Relaxed structures from a DFT study of the aqueous cleavage of the Si-O bond of Si((CH2)3NH2)(OH)2-OSiH3 (a cluster model of a low-k film or a silane's monolayer) by HF2⁻; 3 further explicit waters

They can include metastable forms and fragments. Learned potentials proposed many of the starting structures.

The reactants' complex (3 C, 2 F, 20 H, 1 N, 6 O and 2 Si atoms, charge -1, singlet), relaxed in B3LYP-D4 in a continuum of water:
34
pbc="F F F"
N -1.831 -1.453 0.479
C -1.539 -1.393 -0.989
C -1.435 0.037 -1.514
C -0.426 0.962 -0.813
Si 1.381 0.527 -0.851
O 2.254 1.733 -0.174
O 1.685 -0.937 -0.167
O 1.916 0.403 -2.402
Si 2.158 -0.657 -3.633
F 0.372 -1.316 2.019
F 1.609 2.309 2.195
O 2.531 -0.018 3.147
O -3.055 0.878 1.656
O -0.617 1.043 2.857
H -2.449 -0.674 0.794
H -0.959 -1.4 1.071
H -2.357 -1.914 -1.504
H -0.615 -1.962 -1.156
H -1.193 -0.045 -2.586
H -2.439 0.493 -1.463
H -0.505 1.966 -1.265
H -0.706 1.107 0.244
H 2.003 1.994 0.775
H 1.225 -1.126 0.699
H 1.121 -1.719 -3.621
H 2.083 0.091 -4.91
H 3.496 -1.287 -3.513
H -2.293 -2.336 0.719
H 1.809 -0.588 2.806
H 2.263 0.882 2.838
H -3.166 1.564 0.98
H -2.173 1.067 2.072
H -0.296 0.144 2.609
H 0.147 1.623 2.602

The products' complex (3 C, 2 F, 20 H, 1 N, 6 O and 2 Si atoms, charge -1, singlet), relaxed in B3LYP-D4 in a continuum of water:
34
pbc="F F F"
N -0.644 0.972 0.342
C -0.452 2.009 -0.706
C -0.582 1.479 -2.13
C 0.414 0.375 -2.553
Si -0.039 -1.407 -2.23
O -1.652 -1.662 -2.222
O 0.704 -2.075 -0.952
O 1.621 -0.517 0.806
Si 3.069 0.193 0.771
F 0.455 -2.266 -3.524
F -2.695 -0.725 -0.12
O -1.985 -2.356 1.765
O -0.862 1.441 3.216
O 0.169 -1.076 2.979
H -0.784 1.395 1.277
H 0.217 0.371 0.456
H 0.54 2.454 -0.544
H -1.205 2.792 -0.538
H -0.439 2.355 -2.783
H -1.62 1.147 -2.3
H 0.529 0.428 -3.65
H 1.418 0.584 -2.145
H -2.138 -1.314 -1.407
H 1.13 -1.463 -0.239
H 3.967 -0.276 1.872
H 3.798 -0.063 -0.509
H 2.976 1.68 0.913
H 0.778 -0.895 2.209
H -1.678 -3.162 1.325
H -2.278 -1.752 1.025
H -0.467 0.528 3.228
H -0.196 2.008 3.632
H -1.479 0.358 0.161
H -0.589 -1.56 2.575

An intermediate (3 C, 2 F, 20 H, 1 N, 6 O and 2 Si atoms, charge -1, singlet), relaxed in B3LYP-D4 in a continuum of water:
34
pbc="F F F"
N 0.075 0.977 1.165
C 1.558 0.99 1.305
C 2.245 -0.103 0.493
C 2.217 0.073 -1.044
Si 0.706 -0.528 -2.015
O 0.544 -0.043 -3.631
O -0.419 -1.575 -1.315
O -0.294 0.901 -1.533
Si -1.284 1.902 -2.351
F 1.561 -1.973 -2.565
F -1.199 -1.133 2.27
O -1.657 0.049 4.557
O -2.707 -0.823 0.141
O 0.002 -3.129 0.952
H -0.343 1.783 1.642
H -0.358 0.117 1.586
H 1.905 1.984 0.987
H 1.781 0.874 2.375
H 1.843 -1.085 0.792
H 3.294 -0.095 0.834
H 3.09 -0.459 -1.454
H 2.375 1.14 -1.279
H 0.956 -0.668 -4.244
H -1.203 -1.148 -0.907
H -0.552 2.823 -3.262
H -2.305 1.178 -3.156
H -2.007 2.74 -1.355
H -0.417 -2.455 1.539
H -2.45 0.588 4.424
H -1.51 -0.406 3.686
H -2.215 -0.934 0.997
H -3.001 0.1 0.141
H -0.195 1.026 0.15
H -0.037 -2.686 0.075
